Relaxed structures from a DFT study of an N vacancy near the interface of SiO2 on the polar faces of GaN

They can include metastable forms and reference structures, such as a clean host or a free molecule. Learned potentials proposed many of the starting structures, and made any amorphous part.

A periodic cell (Ga158H12N149O146Si66, net moment 1 μB), relaxed in HSE06:
531
Lattice="11.0371 11.4701 0 -11.9201 11.4701 0 0.483 -0.349 25.1699" pbc="T T T"
N -9.168 8.861 0.445
N 2.315 8.854 0.447
N -3.012 7.212 0.514
N -3.452 18.686 0.507
N -6.881 11.125 0.618
N 4.602 11.121 0.618
N -2.09 4.193 0.711
N 3.235 5.739 0.731
N 0.129 6.488 0.73
N -6.061 8.021 0.697
N 5.419 8.016 0.702
N -2.529 15.66 0.696
N -5.664 16.359 0.749
N 2.79 17.212 0.718
N -0.313 17.963 0.715
N -0.761 9.569 0.829
N 0.582 14.943 0.841
N 5.813 16.358 0.752
N -1.202 21.046 0.835
N -1.16 1.197 0.921
N 1.018 3.476 0.866
N -3.754 10.363 0.855
N 7.728 10.359 0.859
N -10.022 11.941 0.862
N 1.458 11.935 0.85
N -1.598 12.663 0.901
N -4.725 13.405 0.901
N 6.763 13.402 0.91
N -7.801 14.2 0.981
N 3.679 14.196 0.969
Ga -7.4 9.358 1.226
Ga 4.082 9.355 1.228
Ga -3.459 5.442 1.27
Ga 1.891 7.069 1.276
Ga -1.217 7.742 1.26
Ga -4.274 8.555 1.329
Ga 7.207 8.552 1.333
Ga -10.442 10.099 1.326
Ga 1.038 10.094 1.317
Ga -0.782 16.217 1.345
Ga -3.898 16.912 1.256
Ga 1.447 18.543 1.266
Ga -1.657 19.216 1.254
Ga -2.495 2.442 1.448
Ga -0.348 4.747 1.374
Ga 5.009 6.207 1.385
Ga -5.158 11.593 1.394
Ga 6.324 11.59 1.397
Ga -8.194 12.364 1.37
Ga 3.285 12.359 1.359
Ga -2.94 13.903 1.42
Ga 2.333 15.472 1.432
Ga 4.563 17.681 1.375
Ga 0.57 1.712 1.511
Ga 2.772 4.002 1.45
Ga -2.016 10.895 1.491
Ga 9.462 10.897 1.504
Ga 0.13 13.179 1.492
Ga -6.034 14.67 1.538
Ga 5.445 14.663 1.53
N -1.223 7.779 3.247
N -7.384 9.327 3.225
N 4.097 9.321 3.227
N -3.848 16.969 3.244
N 1.463 18.526 3.247
N -1.665 19.251 3.243
N -0.328 4.729 3.329
N -3.416 5.502 3.26
N -6.488 6.264 3.314
N 5 6.257 3.328
N 1.907 7.05 3.257
N -4.286 8.542 3.281
N 7.197 8.536 3.285
N -10.454 10.078 3.288
N 1.027 10.073 3.28
N -8.237 12.373 3.348
N 3.243 12.365 3.336
N -0.752 16.201 3.297
N 0.587 1.684 3.43
N -2.522 2.444 3.398
N 2.773 3.984 3.382
N -2.056 10.847 3.413
N 9.422 10.849 3.427
N -5.167 11.599 3.352
N 6.316 11.593 3.355
N 0.147 13.152 3.411
N -2.967 13.9 3.368
N 5.433 14.667 3.442
N 2.336 15.454 3.363
N -6.044 14.678 3.451
Ga 0.126 6.528 3.908
Ga -2.969 7.267 3.937
Ga -6.062 8.057 3.923
Ga 5.419 8.053 3.928
Ga -9.127 8.823 3.932
Ga 2.353 8.82 3.933
Ga -0.732 9.544 3.944
Ga -2.524 15.703 3.913
Ga 2.779 17.248 3.944
Ga -0.315 17.999 3.894
Ga -3.405 18.728 3.934
Ga -1.187 1.174 4.03
Ga 1.005 3.481 4.005
Ga -2.101 4.247 3.968
Ga -5.16 5.004 3.981
Ga 3.226 5.776 3.958
Ga -3.84 10.322 3.969
Ga 7.64 10.315 3.976
Ga -6.932 11.087 3.966
Ga 4.548 11.082 3.964
Ga -10.004 11.854 3.974
Ga 1.474 11.85 3.96
Ga -1.626 12.642 4.011
Ga -4.726 13.379 4.008
Ga 6.753 13.374 4.014
Ga -7.826 14.162 4.018
Ga 3.648 14.155 4
Ga 0.569 14.948 3.982
Ga -5.578 16.479 3.999
Ga -1.175 21.012 3.954
N -2.492 15.672 5.839
N 1.002 3.465 5.936
N -2.106 4.247 5.917
N -5.173 5.005 5.927
N 3.243 5.765 5.903
N 0.131 6.523 5.88
N -2.973 7.28 5.9
N -6.053 8.055 5.895
N 5.427 8.05 5.899
N -9.127 8.833 5.893
N 2.353 8.828 5.894
N -0.729 9.555 5.896
N -3.844 10.328 5.924
N 7.637 10.312 5.93
N -6.932 11.095 5.929
N 4.548 11.088 5.926
N 1.458 11.849 5.912
N -10.021 11.855 5.927
N -4.747 13.395 5.944
N 6.736 13.383 5.949
N 3.643 14.164 5.949
N 0.576 14.928 5.911
N 2.789 17.238 5.889
N -0.312 17.998 5.867
N -3.41 18.73 5.9
N -1.173 21.019 5.909
N -1.626 12.624 5.956
N 9.846 12.631 5.976
N -7.825 14.178 5.97
N -5.562 16.49 5.96
Ga -0.329 4.734 6.532
Ga 1.912 7.038 6.506
Ga -1.207 7.792 6.534
Ga -2.062 10.817 6.536
Ga 9.414 10.814 6.546
Ga 3.212 12.364 6.55
Ga 0.159 13.142 6.549
Ga -2.971 13.914 6.505
Ga 8.499 13.923 6.537
Ga 2.318 15.466 6.547
Ga -0.748 16.198 6.499
Ga 1.465 18.512 6.497
Ga -1.658 19.251 6.546
Ga 0.596 1.674 6.569
Ga 2.756 4 6.564
Ga -3.425 5.513 6.59
Ga 5.003 6.271 6.58
Ga 7.192 8.53 6.566
Ga -4.291 8.552 6.565
Ga -7.366 9.316 6.571
Ga 4.114 9.31 6.574
Ga 1.016 10.081 6.568
Ga -5.164 11.608 6.564
Ga 6.317 11.593 6.567
Ga -8.263 12.374 6.56
Ga -6.041 14.713 6.577
Ga 5.42 14.687 6.553
Ga -3.76 16.93 6.609
Ga 4.542 17.746 6.567
Ga 0.573 21.551 6.575
N 1.914 7.05 8.433
N -3.012 13.947 8.433
N -0.771 16.191 8.441
N 1.474 18.52 8.424
N 0.6 1.667 8.524
N 2.712 4.014 8.504
N -0.344 4.716 8.475
N 4.962 6.285 8.539
N -1.225 7.804 8.487
N 7.181 8.535 8.53
N -4.289 8.565 8.53
N -7.358 9.321 8.547
N 4.117 9.319 8.549
N 1.007 10.096 8.543
N -2.052 10.822 8.485
N 9.426 10.801 8.496
N -5.162 11.63 8.52
N 6.32 11.6 8.523
N -8.276 12.388 8.511
N 3.196 12.374 8.5
N 0.161 13.141 8.504
N 8.476 13.922 8.464
N 5.4 14.699 8.499
N -6.052 14.772 8.53
N 2.272 15.484 8.487
N 4.54 17.746 8.531
N -1.723 19.231 8.505
N -3.453 5.513 8.553
N 0.555 21.554 8.55
Ga 0.146 6.524 8.997
Ga 9.82 12.637 9.009
Ga -1.659 12.663 8.99
Ga -2.6 15.768 8.987
Ga -0.299 17.993 8.984
Ga -2.114 4.221 9.124
Ga 2.322 8.801 9.137
Ga -6.936 11.14 9.119
Ga 4.539 11.135 9.118
Ga -4.762 13.447 9.126
Ga 6.718 13.414 9.123
Ga -7.86 14.221 9.072
Ga 3.602 14.201 9.053
Ga 1.883 20.267 9.135
Ga 0.969 3.459 9.186
Ga 3.192 5.778 9.183
Ga -2.976 7.289 9.192
Ga -6.024 8.029 9.199
Ga 5.443 8.028 9.214
Ga -0.74 9.552 9.197
Ga 7.669 10.326 9.164
Ga -3.813 10.353 9.153
Ga -10.019 11.864 9.223
Ga 1.458 11.869 9.215
Ga 0.526 14.93 9.167
Ga 5.816 16.457 9.234
Ga 2.762 17.245 9.169
Ga -3.505 18.673 9.236
Ga -1.198 20.991 9.207
Ga -5.67 16.542 9.349
N -0.232 18 10.849
N 0.205 6.526 10.863
N -1.704 12.669 10.862
N 9.78 12.653 10.885
N 3.531 14.237 10.936
N -7.945 14.23 10.953
N -2.614 15.719 10.955
N -2.134 4.209 11.062
N 3.206 5.774 11.107
N 2.357 8.81 11.085
N -3.749 10.377 11.1
N 7.729 10.367 11.111
N -6.955 11.153 11.099
N 4.521 11.158 11.101
N -4.814 13.438 11.072
N 6.672 13.429 11.07
N 2.772 17.239 11.093
N 1.923 20.272 11.082
N 0.883 3.431 11.207
N -2.982 7.277 11.17
N -6.004 8.054 11.219
N 5.463 8.057 11.235
N -0.702 9.497 11.238
N 0.43 14.906 11.182
N 5.764 16.43 11.246
N -3.424 18.746 11.214
N -1.139 20.956 11.244
N -10.003 11.875 11.277
N 1.474 11.886 11.269
N -5.757 16.421 11.35
Ga -7.36 9.343 11.458
Ga 4.11 9.351 11.466
Ga -0.855 16.317 11.544
Ga -0.389 4.847 11.599
Ga -3.011 13.918 11.605
Ga 0.422 1.573 11.691
Ga -1.145 7.605 11.658
Ga -1.953 10.924 11.65
Ga 9.528 10.908 11.669
Ga -5.131 11.639 11.679
Ga 6.346 11.634 11.689
Ga -8.189 12.515 11.726
Ga 3.291 12.526 11.718
Ga -0.025 13.052 11.68
Ga 8.47 13.887 11.651
Ga 5.265 14.593 11.711
Ga -1.581 19.068 11.663
Ga 2.702 4.002 11.788
Ga -3.47 5.454 11.763
Ga 1.873 7.011 11.778
Ga -6.223 14.581 11.76
Ga 2.25 15.473 11.774
Ga -3.932 16.922 11.772
Ga 1.436 18.471 11.77
Ga -4.219 8.63 11.873
Ga 7.249 8.629 11.894
Ga 1.081 10.046 11.913
Ga 0.646 21.503 11.913
Ga 4.875 6.283 12
Ga 4.459 17.74 11.952
O -1.301 17.477 13.03
O -0.864 6.045 13.052
O -0.957 11.831 13.146
O 10.509 11.807 13.171
O -7.073 13.511 13.216
O 4.43 13.537 13.194
H 2.71 3.941 13.318
H 1.656 6.96 13.292
H 2.246 15.393 13.303
H 1.208 18.42 13.283
O -5.285 11.344 13.423
O 6.197 11.325 13.431
O -2.934 13.529 13.379
O 8.5 13.473 13.414
O -3.72 16.701 13.549
O -3.304 5.317 13.553
O -4.087 8.978 13.66
O 7.381 8.958 13.682
O -9.995 9.777 13.657
O 1.469 9.781 13.657
O 4.752 6.428 13.817
O 4.331 17.849 13.778
Si -1.886 5.586 14.241
Si -2.091 12.441 14.209
Si 9.377 12.409 14.237
Si -2.313 17.027 14.231
Si -4.41 10.398 14.374
Si 7.063 10.379 14.395
O 8.491 11.136 14.729
O -2.985 11.17 14.688
Si -6.991 13.892 14.817
Si 4.508 13.899 14.799
Si -9.099 9.488 14.947
O -5.888 15.098 14.882
O 5.611 15.104 14.882
O 2.699 19.534 14.919
O -1.354 4.26 14.972
O 3.092 8.075 14.976
Si 2.358 9.511 14.957
O -7.928 10.62 14.976
O 3.545 10.627 14.961
O -1.758 15.74 15.002
Si 3.473 18.132 15.117
Si 3.888 6.683 15.154
O -2.333 18.298 15.236
O 2.791 5.482 15.336
O -1.872 6.831 15.276
O -8.438 14.384 15.336
O 3.059 14.387 15.317
O 2.36 16.948 15.318
O -1.34 13.16 15.442
O -0.906 1.688 15.452
O 0.96 3.507 15.696
O -5.361 10.274 15.693
O 6.101 10.263 15.706
O -6.523 12.67 15.749
O 4.965 12.67 15.728
O 0.542 14.953 15.714
Si -0.605 3.208 15.936
Si 2.47 4.021 15.943
Si -1.026 14.669 15.948
Si 2.048 15.487 15.934
O -4.11 5.826 16.038
Si -6.74 11.078 15.981
Si 4.729 11.083 15.973
O -4.581 17.315 16.011
Si -5.16 15.785 16.159
Si 6.329 15.773 16.173
O 1.497 9.635 16.303
O 1.076 21.035 16.298
Si -2.967 6.932 16.447
Si -3.422 18.406 16.413
O -6.703 6.765 16.53
O 4.752 6.78 16.563
O -3.305 8.504 16.683
O 8.18 8.512 16.654
O -4.023 14.78 16.7
O 7.448 14.751 16.715
O -1.006 9.865 16.861
O -1.43 21.325 16.858
O -6.306 15.91 17.302
O 5.178 15.904 17.308
O -1.146 3.338 17.474
O 2.611 4.105 17.526
Si -2.476 9.64 17.505
Si 0.467 9.603 17.515
Si 9.012 9.636 17.488
O -7.223 10.791 17.495
O 4.231 10.809 17.485
O -1.58 14.787 17.482
O 2.205 15.576 17.516
Si 0.042 21.052 17.508
O -3.393 10.957 17.694
O 8.106 10.961 17.684
O -2.824 17.915 17.834
Si 5.257 5.924 17.865
O -2.367 6.449 17.868
Si 4.824 17.396 17.852
Si -3.114 14.665 18.044
Si -2.671 3.19 18.054
O 0.528 8.167 18.287
O 0.086 19.63 18.304
O -10.582 10.786 18.527
O 0.866 10.796 18.55
O -4.88 6.421 18.681
O 6.594 6.418 18.686
O -3.379 13.284 18.816
O 8.122 13.276 18.831
Si 2.735 4.853 18.931
O 4.06 5.793 18.936
Si 2.31 16.326 18.921
O 3.622 17.284 18.92
O -2.099 9.206 19.024
O 9.365 9.184 19.008
Si -7.048 11.28 19.027
Si 4.432 11.283 19.019
Si -3.924 11.779 19
Si 7.562 11.773 18.992
Si -3.79 17.431 19.045
O -3.133 4.349 19.098
Si -3.351 5.957 19.061
O 5.974 11.731 19.146
O -3.566 15.825 19.091
O 1.452 5.799 19.207
O -5.509 11.727 19.177
O 1.016 17.257 19.195
O -7.936 12.616 19.274
O 3.546 12.617 19.282
Si 0.983 7.301 19.583
Si 0.55 18.755 19.59
O 2.88 3.638 19.965
O -7.469 10.04 20.007
O 4.024 10.038 19.999
O 2.463 15.116 19.96
Si -10.735 11.312 20.058
Si 0.745 11.328 20.08
O 2.259 8.043 20.232
O 1.831 19.49 20.239
O 1.649 1.373 20.295
O -3.324 11.091 20.345
O 8.142 11.066 20.336
O 1.206 12.864 20.297
Si -8.798 13.552 20.288
Si 2.687 13.559 20.29
Si -2.05 10.109 20.375
Si 9.425 10.094 20.353
O -3.314 18.09 20.431
O -2.885 6.614 20.451
O -0.783 11.096 20.529
O 10.684 11.095 20.473
O -0.26 7.148 20.634
O -0.687 18.594 20.645
Si -8.618 9.355 20.937
Si 2.87 9.365 20.934
O -9.822 10.425 21.045
O 1.687 10.457 21.054
Si -1.72 7.363 21.29
Si -2.152 18.827 21.283
O -2.022 8.945 21.479
O -2.438 20.412 21.467
O -7.954 13.65 21.659
O 3.528 13.653 21.663
O 4.926 11.513 22.349
O -6.571 11.511 22.357
O -8.234 8.921 22.46
O 3.252 8.914 22.454
O -1.826 6.757 22.814
Si 4.4 12.948 22.806
Si -7.087 12.951 22.81
O -2.274 18.224 22.807
O -5.747 8.963 23.424
O 5.729 8.962 23.433
O 4.941 4.498 23.505
O 1.148 7.64 23.524
O 4.498 15.965 23.502
O -0.854 16.081 23.543
O 0.695 19.126 23.523
O -1.68 2.239 23.629
O -0.413 4.606 23.554
O 2.346 5.036 23.581
O -5.879 13.72 23.573
O -2.11 13.708 23.611
O 5.603 13.721 23.574
O -3.547 15.881 23.639
O 1.903 16.519 23.563
O -3.103 4.42 23.65
O -4.5 6.567 23.663
O 6.98 6.571 23.664
O 0.693 12.639 23.735
O 1.128 1.184 23.756
O 4.278 6.92 23.824
O -3.16 8.635 23.846
O 8.324 8.643 23.834
Si 2.318 8.69 23.782
O -1.566 10.648 23.839
Ga -5.87 10.703 23.794
Ga 5.613 10.703 23.794
O 9.917 10.655 23.849
O -4.126 11.223 23.823
O 7.357 11.226 23.83
O 3.84 18.393 23.815
Si 1.866 20.173 23.785
Ga 0.784 5.894 23.94
Si -2.945 7.051 23.944
O -9.801 10.208 23.882
O 1.681 10.191 23.88
Ga 0.34 17.374 23.926
Si -3.387 18.529 23.938
O -8.219 12.526 23.959
O 3.268 12.506 23.95
Si -2.115 15.245 24.043
Ga -5.306 15.477 23.968
Ga 6.172 15.481 23.969
Ga -0.616 0.896 24.116
Si -1.675 3.776 24.058
Si 3.792 5.387 24.105
Si -5.734 7.564 24.098
Si 5.743 7.56 24.104
Ga -1.053 12.358 24.096
Si 3.35 16.862 24.093
Si -3.03 10.168 24.258
Si 8.453 10.17 24.262
Si 1.889 11.741 24.262
Si -9.594 11.755 24.274
H 1.514 3.071 25.014
H -0.333 9.339 24.984
H -4.286 13.02 25.048
H 1.08 14.535 24.99
H -0.776 20.822 24.99
H 7.22 13.017 25.056
H -7.239 13.866 25.137
H 4.245 13.861 25.125
